Relaxed structures: K2NbCl2Br4

Superlattices of K2NbCl2Br4 and Na2NbCl2Br4 were built with (001) interfaces. Each has n planes of K and then n of Na, and n was varied. Indices refer to the conventional cell of the ordered crystal (C2/m). Each stands free: its atoms and lattice relaxed, so the two kinds of layer share one in-plane lattice. The two pure crystals are given unstrained, in the same structure.

KNaNbCl2Br4 (Cm), 1 + 1 superlattice, unstable to distortion according to a learned potential, relaxed in PBEsol (VASP):
{"group": "Cm", "cell": {"a": 12.049, "b": 7.308, "c": 7.166, "beta": 126.11}, "sites": [["Br", "4b", 0.0482, 0.2397, 0.3037], ["Br", "4b", 0.4539, 0.243, 0.7218], ["Cl", "2a", 0.2344, 0, 0.1301], ["Cl", "2a", 0.2612, 0.5, 0.8329], ["K", "2a", 0.2537, 0.5, 0.2494], ["Na", "2a", 0.2464, 0, 0.7334], ["Nb", "2a", 0.0001, 0, 0.0032]]}

KNaNbCl2Br4 (C2/m), 2 + 2 superlattice, unstable to distortion according to a learned potential, relaxed in PBEsol (VASP):
{"group": "C2/m", "cell": {"a": 12.117, "b": 7.26, "c": 12.124, "beta": 106.87}, "sites": [["Br", "8j", 0.0802, 0.251, 0.1475], ["Br", "8j", 0.1275, 0.2532, 0.661], ["Cl", "4i", 0.1497, 0, 0.402], ["Cl", "4i", 0.2046, 0.5, 0.925], ["K", "4i", 0.127, 0.5, 0.3894], ["Na", "4i", 0.1218, 0, 0.8612], ["Nb", "4i", 0.2235, 0, 0.2389]]}

Na2NbCl2Br4 (C2/m), relaxed in PBEsol (VASP):
{"group": "C2/m", "cell": {"a": 11.858, "b": 7.255, "c": 6.884, "beta": 122.94}, "sites": [["Br", "8j", 0.0602, 0.2494, 0.3046], ["Cl", "4i", 0.2271, 0, 0.0975], ["Na", "4i", 0.2398, 0, 0.7078], ["Nb", "2a", 0, 0, 0]]}
